Relaxed surfaces of P2Be2MgO8 (R3)

Miller indices refer to the conventional cell with roughly a = 12.8 Å, c = 8.5 Å. A slab's termination, or an adsorbate's site, needn't be the most stable one. Unless it was free, the lattice is the bulk crystal's, which may come from another functional.

A (11-20) slab (12 Be, 6 Mg, 48 O and 12 P atoms), relaxed in r2SCAN with the first 39 atoms held:
78
Lattice="8.0232 0 0 3.0714 8.0308 0 0 0 29.1113" pbc="T T F"
O 6.685 3.151 11.422
O 4.661 5.399 11.568
O 5.368 7.975 11.847
P 3.098 1.168 12.449
Be 4.966 6.483 12.631
Be 5.629 0.093 12.722
P 6.764 2.835 12.947
O 6.886 1.258 12.978
O 4.276 0.704 13.251
O 9.111 6.766 13.342
O 2.047 1.856 13.373
O 2.4 4.596 13.471
O 3.572 6.825 13.501
O 5.519 3.297 13.642
O 8.02 3.382 13.611
O 6.117 6.137 13.65
Be 1.587 3.345 13.933
P 10.303 6.039 13.893
Mg 0.524 0.707 13.983
P 6.064 6.171 15.148
Be 5.223 3.316 15.19
O 10.192 6.118 15.461
O 3.915 2.616 15.633
O 1.544 3.289 15.648
O 5.212 4.967 15.719
O 7.48 5.915 15.748
O 5.413 7.448 15.662
O 8.193 0.745 15.924
O 6.529 2.626 15.988
O 5.751 0.246 16.262
Mg 7.868 4.035 16.32
Be 8.82 6.715 16.301
P 2.738 2.795 16.546
P 6.851 1.222 16.594
Mg 3.61 5.664 16.73
Be 1.572 0.282 16.799
O 2.321 1.558 17.3
O 3.05 3.957 17.544
O 9.069 6.049 17.76
O 0.811 2.06 7.101
P 8.537 2.055 8.521
O 7.738 0.739 9.037
O 9.401 6.587 9.042
Be 10.754 7.212 9.011
O 7.643 3.123 9.161
O 7.112 7.606 9.217
O 5.568 4.491 9.449
O 4.082 6.543 9.416
O 1.812 1.908 9.451
Mg 5.373 8.021 9.818
O 3.111 4.296 9.882
P 8.218 6.884 9.967
Be 7.005 4.285 10.146
P 4.367 5.132 10.112
Mg 6.372 1.643 10.2
Be 2.759 2.875 10.199
O 7.756 5.596 10.628
O 8.75 7.962 11.024
O 3.516 2.084 11.296
O 4.24 7.157 17.902
O 7.155 1.407 18.059
O 7.773 4.021 18.305
Be 7.067 2.694 18.83
P 8.581 5.239 18.961
Be 3.078 4.118 19.248
O 4.241 5.314 19.534
P 4.151 6.922 19.477
O 3.482 2.719 19.788
O 5.98 2.911 19.811
O 9.692 4.653 19.771
O 7.549 5.979 19.869
O 5.501 7.341 20.13
O 2.957 7.478 20.106
Be 7.021 7.542 20.171
O 4.731 0.77 20.639
P 4.696 2.307 20.598
Mg 5.726 4.715 20.68
O 4.867 3.16 21.843

A (3-1-21) slab (18 Be, 9 Mg, 72 O and 18 P atoms), relaxed in r2SCAN with the first 47 atoms held:
117
Lattice="8.0232 0 0 0.5955 13.6832 0 0 0 25.8726" pbc="T T F"
O 3.05 0.546 10.755
Mg 3.61 2.435 10.848
O 5.413 4.512 10.754
O 0.567 8.886 10.816
O 3.068 8.976 10.829
Be 0.797 3.564 10.969
Be 4.658 8.79 11.095
O 5.471 10.111 11.281
Be 8.037 12.171 11.437
O 7.844 0.173 11.454
O 3.241 5.557 11.614
O 0.799 4.958 11.675
O 1.046 2.286 11.937
Be 4.643 4.735 12.165
O 6.987 7.342 12.245
Be 8.295 8.169 12.188
O 1.165 11.382 12.169
O 4.16 12.082 12.197
P 5.351 11.181 12.337
Be 3.749 13.571 12.295
P 1.899 5.66 12.43
O 6.644 12.059 12.365
P 0.622 0.965 12.565
O 4.209 3.197 12.601
O 1.577 7.183 12.563
O 4.615 7.927 12.577
O 1.8 0.175 13.05
O 4.41 0.793 13.073
P 5.81 7.067 13.134
O 5.392 5.62 13.211
O 8.283 9.371 13.436
Mg 2.917 8.266 13.523
P 1.112 10.702 13.504
O 7.595 1.132 13.704
Mg 6.667 13.514 13.697
P 4.288 2.196 13.793
O 2.185 5.107 13.796
O 5.241 10.506 13.755
O 2.528 10.192 13.911
O 3.043 2.273 14.625
O 5.544 2.362 14.638
O 6.122 7.616 14.564
O 8.484 11.582 14.563
Mg 6.682 9.505 14.657
Be 3.868 10.634 14.778
Be 7.134 2.177 14.904
O 7.947 3.498 15.09
O 2.316 3.249 7.348
O 5.195 6.665 7.652
O 6.409 11.808 7.79
O 0.87 12.164 7.807
O 5.814 9.035 7.924
Be 4.878 5.196 7.957
Be 5.98 10.447 7.996
O 6.01 4.226 8.332
O 4.016 0.269 8.478
P 2.189 4.145 8.492
O 1.01 5.138 8.503
P 7.604 12.435 8.542
O 6.695 0.298 8.644
O 3.496 5.065 8.634
P 5.928 7.638 8.566
Be 1.948 11.411 8.672
O 1.56 0.734 8.794
Be 5.285 0.952 8.806
Be 0.701 6.577 8.816
O 7.366 7.261 8.751
O 1.777 9.907 8.852
O 1.917 7.457 9.281
O 3.119 12.158 9.311
P 3.351 13.674 9.307
O 5.225 2.269 9.677
P 6.06 3.616 9.72
Mg 0.064 1.262 9.781
O 2.115 3.422 9.913
O 5.14 7.691 9.905
O 7.684 11.854 9.935
Mg 3.52 6.529 9.961
P 1.808 8.886 9.973
O 7.482 3.147 10.071
O 3.218 7.131 15.125
Be 2.536 5.513 15.243
O 6.268 12.609 15.402
O 3.86 11.983 15.471
O 6.656 5.501 15.87
O 1.355 0.632 16.038
Be 2.661 1.449 15.978
O 1.107 5.586 15.954
Be 7.588 11.81 16.039
P 7.875 4.646 16.083
Be 6.493 7.01 16.142
O 3.678 9.358 16.118
O 3.576 4.818 16.178
O 4.011 0.556 16.305
O 7.032 1.33 16.302
P 4.943 12.689 16.315
P 3.804 7.793 16.396
O 7.083 10.231 16.382
O 7.763 7.838 16.834
O 5.128 7.367 16.892
P 0.178 0.475 16.983
Mg 5.308 1.87 16.954
O 2.58 2.656 17.108
O 8.338 12.718 17.064
Be 2.456 9.318 17.252
P 3.416 3.955 17.422
O 2.72 7.734 17.522
P 7.702 9.298 17.519
O 1.144 9.841 17.534
O 7.934 4.248 17.575
O 5.182 12.192 17.671
Mg 1.318 6.266 17.769
O 4.76 3.456 17.912
O 0.394 1.134 18.342
Mg 1.078 2.924 18.328
O 2.484 4.665 18.454
O 7.033 9.276 18.813

A (21-31) slab (18 Be, 9 Mg, 72 O and 18 P atoms), relaxed in r2SCAN with the first 43 atoms held:
117
Lattice="8.0232 0 0 -0.5955 13.6832 0 0 0 25.6934" pbc="T T F"
Mg 3.015 6.146 10.726
Mg -0.071 11.812 10.794
Be 1.894 0.755 10.915
Be 4.628 8.943 10.969
O 1.59 2.214 11.337
O 4.616 7.239 11.286
O 3.681 12.163 11.437
Be 0.202 5.424 11.603
Be 5.034 12.951 11.613
O 6.884 6.39 11.71
Be 4.047 3.781 11.923
O 1.452 11.091 11.876
O 6.29 11.804 11.94
O 4.797 2.42 12.086
O 1.574 6.348 12.059
Be 0.991 9.514 12.089
O 4.924 9.694 12.322
O 1.701 13.497 12.313
O 0.203 4.067 12.378
P 5.469 6.45 12.36
O 7.425 9.634 12.39
P 2.502 12.134 12.364
P 1.304 3.05 12.549
O 4.817 5.082 12.513
P 6.169 10.431 12.716
O 2.646 3.788 12.913
O 5.526 0.193 13.01
O 1.804 8.631 13.089
P 5.214 1.688 13.337
P 1.685 7.161 13.402
O 0.982 2.102 13.748
O 5.521 7.19 13.663
O 2.926 11.931 13.812
Mg 2.321 0.704 14.125
O 6.391 2.279 14.056
O 2.977 6.654 14.12
O 0.493 6.782 14.232
O 6.089 10.876 14.208
O 4.019 1.68 14.362
Mg 5.491 12.759 14.535
Mg 3 4.742 14.603
Be 4.37 7.368 14.724
Be 7.699 1.873 14.778
O 2.162 0.616 7.409
O 6.512 9.35 7.444
O 1.253 5.748 7.615
O 3.754 13.197 7.949
O 7.402 4.245 8.119
Be 2.579 6.232 8.07
O 3.823 5.355 8.32
O 1.725 9.526 8.328
Be 5.1 12.551 8.271
O 6.433 13.364 8.321
Be 2.265 1.773 8.425
O 2.602 3.204 8.415
Be 0.881 10.792 8.442
P 2.333 13.39 8.381
P 0.091 5.496 8.592
Be 6.609 3.124 8.691
O 7.176 6.674 8.665
P 6.201 10.049 8.689
O 5.101 11.105 8.692
O 5.077 3.159 8.773
O 1.608 12.11 8.751
P 3.812 3.958 8.945
O 2.573 7.354 9.197
O 7.544 10.798 9.199
O 7.441 1.967 9.276
P 7.221 0.504 9.589
O 2.856 0.721 9.627
P 2.15 8.793 9.58
O 5.878 9.118 9.931
O 0.694 5.299 10.042
Mg 7.231 7.746 10.193
O 0.473 0.027 10.388
O 3.274 9.409 10.36
O 6.02 0.231 10.484
O 3.596 4.255 10.473
O 0.938 8.722 10.577
O 7.874 0.207 15.044
O 4.232 8.886 15.199
Be 5.771 9.713 15.37
Be 2.755 12.021 15.412
Be 0.208 6.181 15.594
O 1.501 13.07 15.615
O 1.272 4.887 15.682
O 4.64 3.825 15.777
O 6.778 8.65 15.887
O 4.16 12.905 15.908
O 6.795 5.3 15.99
O 4.467 6.274 16.019
Be 3.847 2.293 16.174
O -0.035 2.699 16.202
O 2.617 10.639 16.184
P 0.083 13.198 16.208
P 5.346 5.03 16.394
O 2.404 2.911 16.468
P 3.7 9.638 16.483
O 7.44 11.904 16.529
P 1.12 3.685 16.647
O 5.052 10.381 16.74
O 6.223 1.062 16.895
O 0.357 7.186 17.03
Be 7.614 1.48 17.146
P 5.061 0.091 17.195
O 3.906 1.095 17.279
P 7.304 8.331 17.285
O 0.707 0.472 17.409
O 3.383 8.648 17.585
Mg 4.46 7.082 17.838
O 5.331 5.04 17.941
Mg 6.298 11.246 17.912
O 0.694 4.204 18.01
Mg 7.345 5.676 18.014
O 7.587 9.579 18.088
O 6.304 7.467 18.166
O 4.882 12.819 18.297

A (0001) slab (24 Be, 12 Mg, 96 O and 24 P atoms), relaxed in r2SCAN with the first 69 atoms held:
156
Lattice="12.9798 0 0 6.4899 11.2408 0 0 0 26.6578" pbc="T T F"
P 11.685 5.306 11.331
P 15.522 7.466 11.331
P 11.733 9.709 11.331
Be 5.448 1.367 11.433
O 13.475 2.165 11.376
Be 9.072 4.034 11.433
O 10.787 4.014 11.365
Be 4.95 5.84 11.433
O 17.09 7.335 11.365
O 8.117 9.729 11.376
O 17.347 10.588 11.376
O 11.063 11.133 11.365
Mg 2.632 0.237 11.455
Mg 11.458 2.161 11.455
Mg 5.379 8.843 11.455
O 14.971 6.093 11.584
O 10.771 6.47 11.584
O 13.197 9.919 11.584
O 12.683 5.183 12.527
O 15.13 8.392 12.527
O 11.127 8.907 12.527
Be 14.351 5.225 12.705
Be 10.329 7.441 12.705
Be 14.259 9.816 12.705
P 14.078 2.476 12.806
O 14.88 3.743 12.793
O 8.781 7.724 12.793
P 8.085 9.052 12.806
O 15.279 11.015 12.793
P 16.776 10.953 12.806
O 5.949 1.611 12.892
O 8.61 4.347 12.892
O 4.911 5.283 12.892
O 10.887 1.126 13.073
O 2.022 1.249 13.073
O 6.561 8.865 13.073
O 12.898 2.563 13.766
O 17.291 9.889 13.766
O 8.75 10.03 13.766
O 4.297 0.267 14.231
P 5.195 1.559 14.197
O 10.6 3.588 14.231
P 9.032 3.719 14.197
P 5.243 5.962 14.197
O 14.607 5.982 14.242
O 10.857 6.841 14.242
O 4.573 7.386 14.231
O 13.475 9.659 14.242
Be 2.582 0.287 14.299
Be 11.44 2.093 14.299
Mg 11.869 5.096 14.321
Mg 15.612 7.731 14.321
Be 5.448 8.861 14.299
Mg 11.458 9.655 14.321
O 8.481 2.347 14.45
O 4.281 2.723 14.45
O 6.707 6.172 14.45
O 6.193 1.436 15.393
O 8.64 4.645 15.393
O 4.637 5.16 15.393
Be 7.861 1.478 15.571
Be 3.839 3.694 15.571
Be 7.769 6.069 15.571
O 15.271 3.977 15.659
P 14.575 5.305 15.672
P 10.287 7.207 15.672
O 8.789 7.268 15.659
P 14.078 9.97 15.672
O 14.88 11.236 15.659
O 1.966 0.612 7.101
O 11.467 1.396 7.101
O 6.037 9.233 7.101
P 2.519 0.207 8.376
P 11.541 2.078 8.376
P 5.41 8.956 8.376
O 4.151 0.207 8.471
O 7.63 2.217 8.456
O 4.595 3.524 8.456
O 10.725 3.491 8.471
O 7.244 5.499 8.456
O 4.594 7.543 8.471
Mg 5.497 1.759 8.7
Mg 8.708 3.881 8.7
Mg 5.265 5.601 8.7
O 12.901 2.824 8.852
O 17.063 9.761 8.852
O 8.975 9.897 8.852
Be 12.069 4.164 9.042
Be 16.319 8.37 9.042
Be 10.551 9.948 9.042
O 8.801 0.249 9.668
O 1.961 0.92 9.651
O 11.203 1.238 9.651
O 2.305 3.494 9.668
O 8.363 7.497 9.668
O 6.306 9.083 9.651
P 7.995 1.513 9.828
P 3.803 3.56 9.828
P 7.671 6.167 9.828
Be 14.184 2.379 9.858
Be 7.948 9.008 9.858
Be 16.807 11.094 9.858
O 12.368 5.316 9.956
O 15.172 8.053 9.956
O 11.399 9.113 9.956
O 6.571 1.185 10.305
O 4.231 4.957 10.305
O 8.668 5.098 10.305
O 4.346 2.365 10.622
O 8.759 2.581 10.622
O 6.365 6.295 10.622
O 2.157 0.504 15.758
O 11.464 1.616 15.758
O 5.848 9.12 15.758
O 13.04 5.036 15.897
O 10.821 8.67 15.897
O 15.078 8.776 15.897
O 10.986 6.287 16.641
O 15.022 6.37 16.641
O 12.931 9.824 16.641
Be 11.798 5.029 16.916
Be 15.705 7.703 16.916
Be 11.436 9.749 16.916
P 2.541 0.02 17.149
O 8.104 2.003 17.119
P 11.692 2.191 17.149
O 4.172 3.221 17.119
O 7.193 6.017 17.119
P 5.236 9.03 17.149
O 11.199 3.686 17.235
O 17.168 7.856 17.235
O 10.572 10.94 17.235
O 13.124 2.095 17.564
O 8.232 10.068 17.564
O 17.583 10.319 17.564
Be 10.139 0.116 18.113
Be 1.521 2.402 18.113
Be 7.81 8.722 18.113
O 2.467 1.164 18.159
Mg 4.719 1.587 18.232
O 10.738 1.554 18.159
Mg 9.246 3.294 18.232
Mg 5.504 6.361 18.232
O 6.265 8.522 18.159
O 15.039 3.761 18.447
O 8.717 7.577 18.447
O 15.183 11.144 18.447
O 6.367 0.748 18.549
P 7.803 1.191 18.476
P 3.62 3.888 18.476
O 9.148 5.14 18.549
O 3.955 5.353 18.549
P 8.047 6.162 18.476
O 8.287 2.167 19.522
O 4.223 2.981 19.522
O 6.96 6.093 19.522
